Relaxed structures: Pm-3n Nb3Pt(110) on Fm-3m Au(111)

2 cells of Nb3Pt(110) on 10 of Au(111), with [001] along [1-21]; the film is strained by −0.4% and −2.4% in the plane and +1.5% along its normal. The learned potential PET-MAD placed the film on the substrate, for up to three pairs of terminations. DFT then relaxed up to 6 Å on each side of the interface, with the rest of the substrate held and the rest of the film rigid, and the same atoms of each slab alone.

The interface (50 Au, 48 Nb and 16 Pt atoms), relaxed in r2SCAN+rVV10:
114
Lattice="0 5.0357 0 -14.5368 0 0 0 0 38.4" pbc="T T F"
Au -14.535 1.676 6.585
Au -11.628 1.676 6.585
Au -8.721 1.676 6.585
Au -5.813 1.676 6.585
Au -2.906 1.676 6.585
Au -13.082 4.194 6.585
Au -10.174 4.194 6.585
Au -7.267 4.194 6.585
Au -4.36 4.194 6.585
Au -1.452 4.194 6.585
Au -13.083 2.514 9.012
Au -10.176 2.514 9.012
Au -7.268 2.514 9.012
Au -4.361 2.514 9.012
Au -1.454 2.514 9.012
Au -11.629 5.032 9.012
Au -8.722 5.032 9.012
Au -5.814 5.032 9.012
Au -2.907 5.032 9.012
Au 0 5.032 9.012
Au -13.083 0.839 11.383
Au -10.176 0.839 11.383
Au -7.268 0.839 11.383
Au -4.361 0.839 11.383
Au -1.454 0.839 11.383
Au -11.629 3.357 11.383
Au -8.722 3.357 11.383
Au -5.815 3.357 11.383
Au -2.907 3.357 11.383
Au 0 3.357 11.383
Au -8.618 1.758 13.638
Au -10.301 4.191 13.622
Au -11.706 1.636 13.721
Au 0.001 1.647 13.698
Au -7.096 4.179 13.736
Au -4.328 4.144 13.768
Au -1.481 4.24 13.828
Au -5.719 1.633 13.94
Au -2.913 1.676 13.861
Au -13.173 4.2 13.896
Au -8.761 5.029 15.712
Au -10.203 2.509 15.916
Au -1.231 2.501 16
Au -3.352 0.036 16.192
Au -12.977 2.496 16.208
Au -7.245 2.535 16.225
Au -11.455 5.022 16.395
Au -4.366 2.552 17.157
Au -14.139 5.033 17.17
Au -6.542 0.029 17.266
Nb -9.186 1.269 18.228
Nb -9.191 3.774 18.224
Nb -1.954 1.271 18.326
Nb -1.962 3.788 18.309
Nb -13.752 2.521 18.852
Nb -4.565 0.007 19.018
Nb -6.45 2.537 18.995
Nb -11.973 0.017 19.061
Pt -11.04 2.527 19.937
Pt -7.394 0.008 20.032
Pt -0.109 0.001 20.005
Pt -3.712 2.526 20.076
Nb -10.107 0.012 20.901
Nb -2.837 0.006 20.941
Nb -8.284 2.528 20.889
Nb -0.941 2.524 20.898
Nb -12.82 1.269 21.803
Nb -5.568 1.265 21.799
Nb -12.815 3.778 21.8
Nb -5.567 3.786 21.807
Nb -8.298 0.005 22.728
Nb -1.013 0.006 22.733
Nb -10.087 2.524 22.719
Nb -2.798 2.525 22.745
Pt -11.002 0.007 23.656
Pt -3.734 0.007 23.656
Pt -7.372 2.523 23.665
Pt -0.104 2.523 23.665
Nb -13.725 0.004 24.593
Nb -6.457 0.004 24.593
Nb -11.909 2.523 24.594
Nb -4.641 2.523 24.594
Nb -9.193 1.27 25.514
Nb -1.925 1.27 25.514
Nb -9.187 3.788 25.514
Nb -1.918 3.788 25.514
Nb -11.907 0.004 26.436
Nb -4.639 0.004 26.436
Nb -13.73 2.524 26.435
Nb -6.462 2.524 26.435
Pt -7.376 0.007 27.34
Pt -0.107 0.007 27.34
Pt -10.996 2.524 27.348
Pt -3.728 2.524 27.348
Nb -10.034 0.004 28.298
Nb -2.765 0.004 28.298
Nb -8.332 2.522 28.299
Nb -1.063 2.522 28.299
Nb -12.823 1.268 29.151
Nb -5.555 1.268 29.151
Nb -12.824 3.785 29.151
Nb -5.556 3.785 29.151
Nb -8.25 0.001 30.157
Nb -0.981 0.001 30.157
Nb -10.123 2.521 30.152
Nb -2.855 2.521 30.152
Pt -11.026 0.005 30.928
Pt -3.757 0.005 30.928
Pt -7.346 2.521 30.932
Pt -0.078 2.521 30.932
Nb -13.644 0.007 31.811
Nb -6.375 0.007 31.811
Nb -11.99 2.523 31.811
Nb -4.722 2.523 31.811

The strained slab of Pm-3n Nb3Pt(110) alone (48 Nb and 16 Pt atoms), relaxed in r2SCAN+rVV10:
64
Lattice="0 5.0357 0 -14.5368 0 0 0 0 26.88" pbc="T T F"
Nb -9.183 1.226 6.733
Nb -1.915 1.226 6.734
Nb -9.184 3.742 6.733
Nb -1.916 3.743 6.733
Nb -13.717 2.485 7.449
Nb -6.449 2.485 7.449
Nb -11.918 5.002 7.451
Nb -4.65 5.003 7.452
Pt -11.078 2.483 8.203
Pt -3.81 2.484 8.203
Pt -7.289 5.002 8.202
Pt -0.02 5.002 8.202
Nb -8.259 2.483 9.264
Nb -0.991 2.484 9.264
Nb -10.104 5.001 9.263
Nb -2.835 5.002 9.262
Nb -12.818 1.224 10.169
Nb -5.55 1.224 10.169
Nb -12.819 3.741 10.169
Nb -5.551 3.742 10.17
Nb -10.107 2.483 11.046
Nb -2.839 2.483 11.046
Nb -8.258 5 11.048
Nb -0.99 5 11.048
Pt -7.369 2.481 12.008
Pt -0.1 2.481 12.008
Pt -10.999 5.001 11.999
Pt -3.731 5.001 11.999
Nb -11.906 2.481 12.937
Nb -4.638 2.481 12.937
Nb -13.722 4.997 12.937
Nb -6.454 4.997 12.937
Nb -9.19 1.228 13.858
Nb -1.922 1.228 13.858
Nb -9.183 3.746 13.858
Nb -1.915 3.746 13.858
Nb -13.727 2.482 14.778
Nb -6.459 2.482 14.778
Nb -11.904 4.997 14.78
Nb -4.635 4.997 14.78
Pt -10.993 2.482 15.692
Pt -3.724 2.482 15.692
Pt -7.372 5.001 15.684
Pt -0.104 5.001 15.684
Nb -8.329 2.481 16.642
Nb -1.06 2.481 16.642
Nb -10.03 4.998 16.642
Nb -2.762 4.998 16.642
Nb -12.82 1.226 17.494
Nb -5.551 1.226 17.494
Nb -12.821 3.743 17.495
Nb -5.553 3.743 17.495
Nb -10.12 2.479 18.495
Nb -2.851 2.479 18.495
Nb -8.246 4.995 18.5
Nb -0.978 4.995 18.5
Pt -7.343 2.479 19.275
Pt -0.075 2.479 19.275
Pt -11.022 4.998 19.272
Pt -3.754 4.998 19.272
Nb -11.987 2.481 20.155
Nb -4.719 2.481 20.155
Nb -13.64 5.001 20.155
Nb -6.372 5.001 20.155

The interface (50 Au, 48 Nb and 16 Pt atoms), relaxed in r2SCAN+rVV10:
114
Lattice="0 5.0357 0 -14.5368 0 0 0 0 38.4" pbc="T T F"
Au -14.535 1.676 6.646
Au -11.628 1.676 6.646
Au -8.721 1.676 6.646
Au -5.813 1.676 6.646
Au -2.906 1.676 6.646
Au -13.082 4.194 6.646
Au -10.174 4.194 6.646
Au -7.267 4.194 6.646
Au -4.36 4.194 6.646
Au -1.452 4.194 6.646
Au -13.083 2.514 9.074
Au -10.176 2.514 9.074
Au -7.268 2.514 9.074
Au -4.361 2.514 9.074
Au -1.454 2.514 9.074
Au -11.629 5.032 9.074
Au -8.722 5.032 9.074
Au -5.814 5.032 9.074
Au -2.907 5.032 9.074
Au 0 5.032 9.074
Au -13.083 0.839 11.445
Au -10.176 0.839 11.445
Au -7.268 0.839 11.445
Au -4.361 0.839 11.445
Au -1.454 0.839 11.445
Au -11.629 3.357 11.445
Au -8.722 3.357 11.445
Au -5.815 3.357 11.445
Au -2.907 3.357 11.445
Au 0 3.357 11.445
Au -14.467 1.606 13.788
Au -5.825 1.623 13.834
Au -2.944 1.55 13.796
Au -8.724 1.793 13.771
Au -4.42 4.105 13.801
Au -1.416 4.085 13.815
Au -7.243 4.241 13.832
Au -10.18 4.311 13.775
Au -11.646 1.729 13.857
Au -13.066 4.151 13.86
Au -8.598 0.288 16.105
Au -1.395 2.106 16.076
Au -10.258 2.824 16.133
Au -2.992 4.565 16.125
Au -11.719 0.171 16.237
Au -4.455 2.205 16.247
Au -7.144 2.67 16.189
Au -14.421 4.853 16.255
Au -13.069 2.501 17.428
Au -5.754 4.922 17.441
Nb -10.211 1.163 18.269
Nb -2.944 1.172 18.27
Nb -8.551 3.686 18.266
Nb -1.283 3.686 18.263
Pt -7.575 1.172 19.224
Pt -0.313 1.167 19.223
Pt -11.19 3.692 19.227
Pt -3.913 3.681 19.239
Nb -12.148 1.167 19.95
Nb -4.871 1.175 19.959
Nb -13.902 3.699 19.974
Nb -6.628 3.679 19.972
Nb -9.383 2.418 20.949
Nb -9.383 4.937 20.95
Nb -2.11 2.441 20.954
Nb -2.113 4.96 20.954
Nb -13.878 1.174 21.836
Nb -6.613 1.171 21.836
Nb -12.149 3.691 21.838
Nb -4.884 3.688 21.844
Pt -11.199 1.171 22.748
Pt -3.931 1.17 22.751
Pt -7.567 3.689 22.751
Pt -0.295 3.689 22.755
Nb -8.472 1.171 23.692
Nb -1.204 1.171 23.692
Nb -10.288 3.687 23.691
Nb -3.02 3.687 23.691
Nb -13.018 2.436 24.612
Nb -5.749 2.436 24.612
Nb -13.024 4.953 24.612
Nb -5.756 4.953 24.612
Nb -10.293 1.171 25.533
Nb -3.025 1.171 25.533
Nb -8.47 3.687 25.535
Nb -1.201 3.687 25.535
Pt -7.569 1.17 26.466
Pt -0.3 1.17 26.466
Pt -11.199 3.69 26.457
Pt -3.931 3.69 26.457
Nb -12.105 1.171 27.405
Nb -4.836 1.171 27.405
Nb -13.927 3.688 27.408
Nb -6.659 3.688 27.408
Nb -9.383 2.432 28.285
Nb -2.115 2.432 28.285
Nb -9.39 4.95 28.285
Nb -2.121 4.95 28.285
Nb -13.957 1.168 29.223
Nb -6.689 1.168 29.223
Nb -12.075 3.685 29.225
Nb -4.806 3.685 29.225
Pt -11.11 1.171 30.195
Pt -3.842 1.171 30.195
Pt -7.657 3.689 30.187
Pt -0.389 3.689 30.187
Nb -8.503 1.169 31.031
Nb -1.235 1.169 31.031
Nb -10.262 3.689 31.037
Nb -2.994 3.689 31.037
Nb -13.022 2.442 31.743
Nb -5.754 2.442 31.743
Nb -13.02 4.955 31.742
Nb -5.752 4.955 31.742

The strained slab of Pm-3n Nb3Pt(110) alone (48 Nb and 16 Pt atoms), relaxed in r2SCAN+rVV10:
64
Lattice="0 5.0357 0 -14.5368 0 0 0 0 26.88" pbc="T T F"
Nb -10.275 1.182 6.744
Nb -3.005 1.15 6.745
Nb -8.492 3.673 6.746
Nb -1.225 3.709 6.746
Pt -7.648 1.161 7.602
Pt -0.378 1.186 7.604
Pt -11.119 3.699 7.601
Pt -3.853 3.677 7.603
Nb -12.161 1.179 8.373
Nb -4.894 1.168 8.371
Nb -13.871 3.699 8.37
Nb -6.604 3.686 8.371
Nb -9.383 2.433 9.376
Nb -2.115 2.433 9.38
Nb -9.385 4.951 9.38
Nb -2.117 4.951 9.376
Nb -13.889 1.175 10.269
Nb -6.621 1.174 10.269
Nb -12.145 3.692 10.27
Nb -4.877 3.691 10.271
Pt -11.195 1.173 11.16
Pt -3.927 1.173 11.159
Pt -7.571 3.692 11.155
Pt -0.302 3.693 11.154
Nb -8.473 1.174 12.103
Nb -1.204 1.174 12.103
Nb -10.289 3.69 12.103
Nb -3.021 3.69 12.103
Nb -13.019 2.439 13.024
Nb -5.75 2.439 13.024
Nb -13.025 4.956 13.024
Nb -5.757 4.956 13.024
Nb -10.294 1.174 13.944
Nb -3.025 1.174 13.944
Nb -8.47 3.69 13.946
Nb -1.202 3.69 13.946
Pt -7.57 1.173 14.878
Pt -0.301 1.173 14.878
Pt -11.2 3.693 14.869
Pt -3.932 3.693 14.869
Nb -12.105 1.173 15.817
Nb -4.837 1.173 15.817
Nb -13.928 3.691 15.819
Nb -6.659 3.691 15.819
Nb -9.384 2.435 16.697
Nb -2.115 2.435 16.697
Nb -9.391 4.953 16.696
Nb -2.122 4.953 16.696
Nb -13.958 1.171 17.634
Nb -6.69 1.171 17.634
Nb -12.076 3.688 17.636
Nb -4.807 3.688 17.636
Pt -11.111 1.173 18.607
Pt -3.843 1.173 18.607
Pt -7.658 3.692 18.598
Pt -0.39 3.692 18.598
Nb -8.504 1.172 19.442
Nb -1.236 1.172 19.442
Nb -10.263 3.692 19.449
Nb -2.995 3.692 19.449
Nb -13.023 2.445 20.154
Nb -5.755 2.445 20.154
Nb -13.021 4.958 20.153
Nb -5.753 4.958 20.153

The interface (50 Au, 48 Nb and 16 Pt atoms), relaxed in r2SCAN+rVV10:
114
Lattice="0 5.0357 0 -14.5368 0 0 0 0 38.4" pbc="T T F"
Au -14.535 1.676 6.674
Au -11.628 1.676 6.674
Au -8.721 1.676 6.674
Au -5.813 1.676 6.674
Au -2.906 1.676 6.674
Au -13.082 4.194 6.674
Au -10.174 4.194 6.674
Au -7.267 4.194 6.674
Au -4.36 4.194 6.674
Au -1.452 4.194 6.674
Au -13.083 2.514 9.102
Au -10.176 2.514 9.102
Au -7.268 2.514 9.102
Au -4.361 2.514 9.102
Au -1.454 2.514 9.102
Au -11.629 5.032 9.102
Au -8.722 5.032 9.102
Au -5.814 5.032 9.102
Au -2.907 5.032 9.102
Au 0 5.032 9.102
Au -13.083 0.839 11.473
Au -10.176 0.839 11.473
Au -7.268 0.839 11.473
Au -4.361 0.839 11.473
Au -1.454 0.839 11.473
Au -11.629 3.357 11.473
Au -8.722 3.357 11.473
Au -5.815 3.357 11.473
Au -2.907 3.357 11.473
Au 0 3.357 11.473
Au -2.9 1.657 13.722
Au -10.175 4.169 13.717
Au -11.635 1.726 13.849
Au -8.709 1.732 13.843
Au -1.445 4.246 13.843
Au -4.372 4.261 13.836
Au -14.45 1.599 13.903
Au -5.904 1.636 13.918
Au -13.169 4.116 13.899
Au -7.179 4.153 13.906
Au -4.281 2.541 15.963
Au -1.51 2.495 15.966
Au -11.566 4.989 15.959
Au -8.794 5.03 15.969
Au -10.187 2.485 16.306
Au -2.893 5.027 16.303
Au -14.309 0.671 16.918
Au -7.024 1.787 16.905
Au -13.307 3.192 16.965
Au -6.056 4.3 16.962
Pt -4.595 1.224 18.242
Pt -8.489 3.72 18.249
Pt -11.879 1.222 18.261
Pt -1.204 3.761 18.265
Nb -9.164 1.217 18.8
Nb -1.894 1.23 18.804
Nb -11.171 3.73 18.805
Nb -3.899 3.754 18.797
Nb -13.81 2.497 19.825
Nb -6.535 2.473 19.807
Nb -13.804 5.016 19.823
Nb -6.542 4.993 19.814
Nb -10.997 1.229 20.769
Nb -3.732 1.22 20.764
Nb -9.342 3.734 20.77
Nb -2.076 3.751 20.774
Pt -8.325 1.219 21.626
Pt -1.061 1.232 21.63
Pt -12.014 3.744 21.627
Pt -4.75 3.74 21.62
Nb -12.877 1.225 22.561
Nb -5.606 1.225 22.559
Nb -7.463 3.744 22.561
Nb -0.195 3.742 22.564
Nb -10.17 2.487 23.494
Nb -2.902 2.487 23.494
Nb -10.177 5.004 23.494
Nb -2.909 5.004 23.494
Nb -7.445 1.222 24.415
Nb -0.177 1.222 24.415
Nb -12.891 3.738 24.417
Nb -5.622 3.738 24.417
Pt -11.99 1.221 25.348
Pt -4.721 1.221 25.348
Pt -8.352 3.741 25.34
Pt -1.083 3.741 25.34
Nb -9.259 1.222 26.277
Nb -1.99 1.222 26.277
Nb -11.075 3.738 26.277
Nb -3.807 3.738 26.277
Nb -13.807 2.483 27.189
Nb -6.538 2.483 27.189
Nb -13.806 5 27.188
Nb -6.538 5 27.188
Nb -11.085 1.222 28.148
Nb -3.817 1.222 28.148
Nb -9.254 3.741 28.152
Nb -1.986 3.741 28.152
Pt -8.303 1.224 28.941
Pt -1.035 1.224 28.941
Pt -12.036 3.739 28.936
Pt -4.768 3.739 28.936
Nb -12.895 1.222 30.08
Nb -5.627 1.222 30.08
Nb -7.436 3.745 30.079
Nb -0.168 3.745 30.079
Nb -10.169 2.486 30.761
Nb -2.901 2.486 30.761
Nb -10.173 5.002 30.765
Nb -2.904 5.002 30.765
Nb -7.562 1.234 31.649
Nb -0.293 1.234 31.649
Nb -12.774 3.745 31.656
Nb -5.506 3.745 31.656

The strained slab of Pm-3n Nb3Pt(110) alone (48 Nb and 16 Pt atoms), relaxed in r2SCAN+rVV10:
64
Lattice="0 5.0357 0 -14.5368 0 0 0 0 26.88" pbc="T T F"
Pt -11.822 1.22 6.74
Pt -4.553 1.22 6.74
Pt -8.485 3.737 6.739
Pt -1.216 3.736 6.739
Nb -9.102 1.22 7.319
Nb -1.834 1.219 7.319
Nb -11.203 3.738 7.319
Nb -3.934 3.738 7.319
Nb -13.788 2.475 8.337
Nb -6.52 2.475 8.337
Nb -13.787 4.993 8.336
Nb -6.519 4.993 8.336
Nb -10.949 1.219 9.222
Nb -3.681 1.218 9.222
Nb -9.356 3.736 9.221
Nb -2.088 3.736 9.221
Pt -8.306 1.218 10.147
Pt -1.038 1.218 10.147
Pt -12.001 3.736 10.144
Pt -4.733 3.735 10.144
Nb -12.853 1.218 11.043
Nb -5.585 1.218 11.043
Nb -7.452 3.737 11.043
Nb -0.184 3.737 11.043
Nb -10.153 2.481 11.978
Nb -2.884 2.481 11.978
Nb -10.159 4.998 11.978
Nb -2.891 4.998 11.978
Nb -7.428 1.217 12.898
Nb -0.159 1.217 12.898
Nb -12.873 3.732 12.9
Nb -5.605 3.732 12.9
Pt -11.972 1.216 13.832
Pt -4.704 1.216 13.832
Pt -8.334 3.736 13.823
Pt -1.066 3.736 13.823
Nb -9.241 1.216 14.761
Nb -1.972 1.216 14.761
Nb -11.057 3.732 14.76
Nb -3.789 3.732 14.76
Nb -13.789 2.477 15.672
Nb -6.521 2.477 15.672
Nb -13.788 4.995 15.671
Nb -6.52 4.995 15.671
Nb -11.067 1.216 16.632
Nb -3.799 1.216 16.632
Nb -9.236 3.735 16.635
Nb -1.968 3.735 16.635
Pt -8.285 1.218 17.424
Pt -1.017 1.218 17.424
Pt -12.019 3.733 17.42
Pt -4.75 3.733 17.42
Nb -12.878 1.216 18.563
Nb -5.609 1.216 18.563
Nb -7.418 3.739 18.562
Nb -0.15 3.739 18.562
Nb -10.152 2.48 19.244
Nb -2.883 2.48 19.244
Nb -10.155 4.997 19.249
Nb -2.886 4.997 19.249
Nb -7.544 1.228 20.132
Nb -0.275 1.228 20.132
Nb -12.756 3.74 20.139
Nb -5.488 3.74 20.139
